Relaxed structures: I4/mcm TlInSe2(211) on R-3m LiRhO2(10-14)

1 cell of TlInSe2(211) on 4 of LiRhO2(10-14), with [1-1-1] along [3-2-1-1]; the film is strained by +3.1% and −2.0% in the plane and −0.4% along its normal. The learned potential PET-MAD placed the film on the substrate, for up to three pairs of terminations. DFT then relaxed up to 6 Å on each side of the interface, with the rest of the substrate held and the rest of the film rigid, and the same atoms of each slab alone.

The interface (14 In, 36 Li, 72 O, 36 Rh, 28 Se and 14 Tl atoms), relaxed in r2SCAN+rVV10:
200
Lattice="3.0343 5.8283 0 -9.1029 5.8283 0 0 0 53.76" pbc="T T F"
Rh -0.005 1.934 7.215
Rh -6.073 7.762 7.215
Rh -3.039 7.762 7.215
Rh -0.005 7.762 7.215
O -4.556 3.357 7.276
O -1.521 3.357 7.276
O 1.513 3.357 7.276
Li -6.072 4.983 7.26
Li -3.038 4.983 7.26
Li -0.004 4.983 7.26
O -7.59 6.414 7.26
O -4.555 6.414 7.26
O -1.521 6.414 7.26
O 1.513 6.414 7.26
O -4.556 9.185 7.276
Li -6.072 10.811 7.26
O -3.035 2.118 9.192
O 0 2.118 9.192
O -6.069 7.946 9.192
O -3.035 7.946 9.192
Rh -4.552 3.495 9.316
Rh -1.518 3.495 9.316
Rh 1.516 3.495 9.316
Li -7.598 6.385 9.258
Li -4.563 6.385 9.258
Li -1.529 6.385 9.258
Li 1.505 6.385 9.258
Rh -4.552 9.323 9.316
O -6.069 4.878 9.379
O -3.034 4.878 9.379
O 0 4.878 9.379
O -6.069 10.707 9.379
O -4.55 3.695 11.403
O -1.516 3.695 11.403
O 1.519 3.695 11.403
Rh -6.068 5.09 11.417
Rh -3.034 5.09 11.417
Rh 0 5.09 11.417
O -4.55 9.523 11.403
Rh -6.068 10.919 11.417
Li -3.048 2.197 11.482
Li -0.013 2.197 11.482
O -7.584 6.488 11.45
O -4.55 6.488 11.45
O -1.516 6.488 11.45
O 1.519 6.488 11.45
Li -6.082 8.025 11.482
Li -3.048 8.025 11.482
Li -4.551 3.758 13.507
Li -1.517 3.758 13.507
Li 1.517 3.758 13.507
O -6.069 5.278 13.46
O -3.034 5.278 13.46
O 0 5.278 13.46
Rh -7.586 6.672 13.507
Rh -4.551 6.672 13.507
Rh -1.517 6.672 13.507
Rh 1.517 6.672 13.507
Li -4.552 9.586 13.507
O -6.069 11.107 13.46
O -3.034 2.237 13.555
O 0 2.237 13.555
O -6.069 8.066 13.555
O -3.034 8.066 13.555
O -1.517 1.03 15.56
Rh -3.034 2.424 15.607
Rh 0 2.424 15.607
Li -6.069 5.338 15.607
Li -3.034 5.338 15.607
Li 0 5.338 15.607
O -7.586 6.858 15.56
O -4.551 6.858 15.56
O -1.517 6.858 15.56
Rh -6.069 8.252 15.607
Rh -3.034 8.252 15.607
Li -6.069 11.166 15.607
O -4.551 3.817 15.655
O -1.517 3.817 15.655
O 1.517 3.817 15.655
O -4.551 9.646 15.655
Li -1.517 1.089 17.707
O -3.034 2.61 17.66
O 0 2.61 17.66
Rh -4.551 4.003 17.707
Rh -1.517 4.003 17.707
Rh 1.517 4.003 17.707
Li -7.586 6.917 17.707
Li -4.551 6.917 17.707
Li -1.517 6.917 17.707
O -6.069 8.438 17.66
O -3.034 8.438 17.66
Rh -4.552 9.831 17.707
O -6.069 5.397 17.755
O -3.034 5.397 17.755
O 0 5.397 17.755
O -6.069 11.225 17.755
Li -3.047 2.627 19.725
Li 0.023 2.621 19.739
O -1.509 1.149 19.843
O -4.552 4.191 19.76
O -1.519 4.192 19.757
O 1.515 4.185 19.759
Rh -6.074 5.587 19.811
Rh -3.04 5.593 19.8
Rh 0.003 5.585 19.795
O -1.517 6.979 19.824
Li -6.065 8.471 19.799
Li -3.067 8.48 19.797
O -4.552 10.016 19.757
Rh -6.065 11.407 19.811
O -7.587 6.978 19.852
O -4.562 6.984 19.858
O -3.033 5.799 21.824
O 0.001 5.784 21.816
Rh -1.512 1.322 21.92
Li -4.641 4.223 21.868
Li -1.521 4.211 21.857
O -6.09 5.773 21.854
Rh -7.593 7.163 21.947
Rh -4.557 7.165 21.946
Rh -1.522 7.168 21.899
O -6.062 11.595 21.859
O -3.02 2.684 22.007
Li 1.582 4.167 21.961
O -3.067 8.547 22.017
Li -4.565 10.03 21.967
O 0.005 2.705 22.089
O -6.064 8.576 22.058
Li -0.002 5.476 23.718
O -1.54 4.25 23.844
O -4.522 4.254 23.829
Li -3.03 5.642 23.813
Li -5.921 5.676 23.892
Li 2.897 5.662 23.944
O -1.511 7.304 23.914
O -1.553 1.431 23.951
Rh -3.038 2.931 23.975
O 1.497 4.181 24.044
O -7.633 7.26 23.958
O -4.506 7.261 23.987
Rh -0.064 2.877 24.106
Rh -2.953 8.716 24.12
Rh -6.113 8.587 24.155
O -4.564 10.077 24.223
Tl 0.103 6.8 26.269
In -4.64 9.989 26.356
Se -6.148 7.778 26.512
Se -2.299 9.066 26.548
Se -0.957 3.631 26.67
Tl -3.366 6.181 27.18
Se 2.835 5.744 27.53
In 1.396 3.567 27.77
In -1.628 2.934 29.188
Tl -6.131 5.936 29.37
Se -0.156 6.675 29.494
Se -4.19 8.577 29.934
Se 0.803 2.766 30.185
Se -3.213 4.631 30.426
In -1.707 8.351 30.761
Tl -6.22 11.254 30.85
Tl -0.191 5.032 32.399
In -4.721 7.918 32.412
Se -6.296 5.834 32.632
Se -1.217 1.867 33.125
Se -2.241 7.701 33.261
Se -6.263 9.561 33.755
Tl -3.276 4.54 33.989
In -7.839 7.476 33.973
In -1.8 1.177 35.595
Tl -6.373 4.119 35.581
Se -0.34 4.921 35.814
Se -4.364 6.781 36.308
Se -8.422 6.788 36.443
Se -3.341 2.82 36.938
In -1.883 6.563 37.156
Tl -6.423 9.455 37.172
Tl -0.417 3.206 38.764
In -4.947 6.092 38.778
Se -3.487 9.836 38.997
Se 1.591 5.868 39.49
Se -2.466 5.875 39.626
Se -6.489 7.735 40.12
In -8.064 5.65 40.339
Tl -3.501 2.713 40.355
Tl -3.564 8.121 41.947
In 1.009 5.179 41.961
Se -0.533 3.075 42.172
Se -4.569 4.977 42.633
Se -5.62 10.783 42.804
Se -0.539 6.851 43.256
In -2.101 4.755 43.433
Tl -6.628 7.487 43.487
Tl -0.485 1.731 45.195
In -5.07 4.305 45.152
Se -3.62 8.047 45.28
In -5.313 9.952 45.78
Se -2.593 4.061 45.923
Se 1.324 4.108 46.017
Se -6.655 5.973 46.357
Tl -0.655 6.51 46.548

The strained slab of I4/mcm TlInSe2(211) alone (14 In, 28 Se and 14 Tl atoms), relaxed in r2SCAN+rVV10:
56
Lattice="3.0343 5.8283 0 -9.1029 5.8283 0 0 0 33.6" pbc="T T F"
Tl -0.027 7 6.651
Se -6.156 7.54 6.81
Se -5.052 3.579 7.188
Se -1.124 3.639 7.237
In -4.484 9.404 7.384
Se -6.181 11.298 7.872
In 1.349 3.366 8.02
Tl -3.23 5.996 7.968
In -1.612 2.973 9.728
Tl -6.191 6.009 9.704
Se -0.125 6.687 9.894
Se -4.165 8.572 10.368
Se 0.852 2.722 10.54
Se -3.186 4.637 11
In -1.687 8.346 11.191
Tl -6.257 11.239 11.19
Tl -0.213 5.017 12.833
In -4.743 7.903 12.847
Se -6.318 5.819 13.066
Se -1.239 1.851 13.559
Se -2.263 7.686 13.695
Se -6.285 9.546 14.189
Tl -3.297 4.525 14.424
In -7.86 7.461 14.407
Tl -6.394 4.104 16.015
In 1.213 6.99 16.029
Se -0.362 4.906 16.248
Se -4.386 6.766 16.742
Se -8.444 6.773 16.878
Se -3.363 2.805 17.372
In -1.904 6.548 17.59
Tl -6.445 9.44 17.606
Tl -0.439 3.191 19.198
In -4.969 6.077 19.212
Se -3.509 9.821 19.431
Se 1.57 5.853 19.925
Se -2.488 5.86 20.06
Se -6.51 7.72 20.554
Tl -3.523 2.698 20.789
In -8.086 5.635 20.773
In 0.987 5.164 22.395
Tl -3.586 8.106 22.381
Se -0.555 3.06 22.606
Se -4.591 4.962 23.067
Se -5.642 10.768 23.238
Se -0.56 6.836 23.69
In -2.123 4.74 23.868
Tl -6.649 7.472 23.921
Tl -0.507 1.716 25.629
In -5.092 4.29 25.587
Se -3.642 8.032 25.714
In -5.334 9.937 26.214
Se -2.615 4.046 26.357
Se 1.302 4.093 26.451
Se -6.676 5.958 26.791
Tl -0.677 6.495 26.982
